Relaxed structures: Fm-3m PrH2(110) on Fm-3m HgPo(110)

4 cells of PrH2(110) on 3 of HgPo(110), with [1-10] along [1-1-2]; the film is strained by −2.8% and −2.8% in the plane and +1.5% along its normal. The learned potential PET-MAD placed the film on the substrate, for up to three pairs of terminations. DFT then relaxed up to 6 Å on each side of the interface, with the rest of the substrate held and the rest of the film rigid, and the same atoms of each slab alone.

The interface (48 H, 18 Hg, 18 Po and 24 Pr atoms), relaxed in r2SCAN+rVV10:
108
Lattice="4.3998 6.2223 0 -8.7996 6.2223 0 0 0 38.4" pbc="T T F"
Po -6.625 6.227 7.15
Po -2.226 6.227 7.15
Po 2.174 6.227 7.15
Hg -2.224 3.121 7.209
Hg 2.176 3.121 7.209
Hg -2.224 9.343 7.209
Hg -4.416 6.224 9.236
Hg -0.016 6.224 9.236
Hg 4.384 6.224 9.236
Po -0.016 3.113 9.474
Po -4.416 9.335 9.474
Po -0.016 9.335 9.474
Po -6.589 6.223 11.548
Po -2.189 6.223 11.548
Po 2.211 6.223 11.548
Hg -2.213 3.111 11.558
Hg 2.187 3.111 11.558
Hg -2.213 9.334 11.558
Hg -0.149 6.197 13.541
Hg 4.34 6.222 13.607
Po -0.109 3.1 13.693
Hg -4.564 6.238 13.847
Po -4.583 3.409 13.989
Po -4.493 9.061 13.967
Po 1.681 6.324 15.779
Hg -2.191 3.149 15.894
Hg 2.091 3.152 15.916
Hg -2.343 9.583 16.103
Po -7.503 6.137 16.204
Hg -0.707 5.935 17.256
Po -3.135 7.25 17.618
Hg -4.375 4.164 17.748
Po 0.098 3.191 18.199
Hg 3.512 5.479 18.355
Po -5.996 7.404 19.927
Po 0.625 7.576 19.932
Pr 1.71 4.392 20.938
H -2.639 5.138 20.874
H -2.717 9.87 20.851
Pr -0.493 1.291 20.994
Pr -4.872 4.388 21.003
Pr -2.688 7.5 20.963
H -0.518 3.643 21.125
H -4.864 11.384 21.112
H 0.871 2.651 22.56
H -3.867 6.014 22.582
H 2.578 6.135 22.634
H -1.483 8.997 22.566
H -1.583 2.13 22.928
H -3.789 3.619 22.923
Pr -1.636 4.441 22.933
H -5.982 5.178 22.92
H 0.561 5.16 22.911
H -8.183 6.678 22.932
H -1.573 6.738 22.905
H -3.793 8.288 22.891
H -5.934 9.856 22.905
Pr -3.739 10.589 22.921
Pr -5.997 7.519 23.111
Pr 0.627 7.498 23.122
H -0.522 3.651 24.933
Pr 1.718 4.404 24.947
H -4.84 11.37 24.928
Pr -0.486 1.287 24.955
Pr -4.887 4.403 24.987
H -2.669 5.168 24.973
H -4.889 6.74 24.999
H 1.715 6.735 25.01
Pr -2.687 7.514 24.975
H -7.086 8.293 25.001
H -0.483 8.29 24.998
H -2.707 9.862 24.965
H -1.534 2.033 26.911
H -3.84 3.664 26.913
Pr -1.585 4.403 26.897
H -5.934 5.144 26.911
H 0.666 5.144 26.911
H -8.239 6.775 26.913
H -1.64 6.775 26.913
Pr -5.984 7.514 26.897
Pr 0.615 7.514 26.897
H -3.734 8.255 26.911
H -6.04 9.886 26.913
Pr -3.784 10.625 26.897
H -0.532 3.659 28.945
H -2.643 5.15 28.946
H -4.932 6.77 28.945
H 1.668 6.77 28.945
H -7.043 8.261 28.946
H -0.443 8.261 28.946
H -2.732 9.881 28.945
H -4.843 11.372 28.946
Pr -0.487 1.293 28.969
Pr -4.886 4.404 28.969
Pr 1.713 4.404 28.969
Pr -2.687 7.515 28.969
Pr -1.589 4.405 30.813
Pr -5.989 7.516 30.813
Pr 0.611 7.516 30.813
Pr -3.789 10.627 30.813
H -1.589 2.068 31.051
H -3.792 3.627 31.059
H -5.989 5.179 31.051
H 0.611 5.179 31.051
H -8.192 6.738 31.059
H -1.592 6.738 31.059
H -3.789 8.29 31.051
H -5.992 9.849 31.059

The strained slab of Fm-3m PrH2(110) alone (48 H and 24 Pr atoms), relaxed in r2SCAN+rVV10:
72
Lattice="4.3998 6.2223 0 -8.7996 6.2223 0 0 0 24" pbc="T T F"
H -0.477 3.636 7.008
H -2.679 5.193 7.009
H -4.877 6.748 7.008
H 1.723 6.748 7.008
H -7.079 8.305 7.009
H -0.479 8.305 7.008
H -2.677 9.858 7.008
H -4.879 11.416 7.008
Pr -0.478 1.304 7.216
Pr -4.878 4.415 7.216
Pr 1.722 4.415 7.216
Pr -2.678 7.526 7.216
H -1.552 2.064 9.03
H -3.803 3.655 9.03
Pr -1.578 4.415 9.02
H -5.952 5.175 9.03
H 0.648 5.175 9.03
H -8.203 6.766 9.03
H -1.603 6.766 9.03
Pr -5.977 7.526 9.02
Pr 0.622 7.526 9.02
H -3.752 8.286 9.03
H -6.003 9.877 9.03
Pr -3.777 10.637 9.02
Pr -0.477 1.303 11.045
H -0.52 3.667 11.046
Pr -4.877 4.415 11.045
Pr 1.723 4.414 11.045
H -2.634 5.162 11.047
H -4.92 6.778 11.046
H 1.68 6.778 11.046
Pr -2.677 7.526 11.045
H -7.034 8.273 11.047
H -0.434 8.273 11.047
H -2.72 9.889 11.046
H -4.834 11.384 11.047
H -1.525 2.044 13.025
H -3.831 3.675 13.027
Pr -1.576 4.414 13.011
H -5.925 5.155 13.025
H 0.675 5.155 13.025
H -8.231 6.786 13.027
H -1.631 6.786 13.027
Pr -5.976 7.525 13.011
Pr 0.624 7.525 13.011
H -3.725 8.266 13.025
H -6.031 9.897 13.027
Pr -3.776 10.636 13.011
Pr -0.478 1.304 15.083
H -0.524 3.67 15.059
Pr -4.878 4.415 15.083
Pr 1.722 4.415 15.083
H -2.635 5.161 15.06
H -4.923 6.781 15.059
H 1.676 6.781 15.059
Pr -2.678 7.526 15.083
H -7.035 8.272 15.06
H -0.435 8.272 15.06
H -2.724 9.892 15.059
H -4.835 11.383 15.06
Pr -1.58 4.416 16.927
Pr -5.98 7.527 16.927
Pr 0.619 7.527 16.927
Pr -3.78 10.638 16.927
H -1.581 2.079 17.165
H -3.784 3.638 17.173
H -5.98 5.19 17.165
H 0.619 5.19 17.165
H -8.184 6.749 17.173
H -1.584 6.749 17.173
H -3.78 8.301 17.165
H -5.984 9.86 17.173
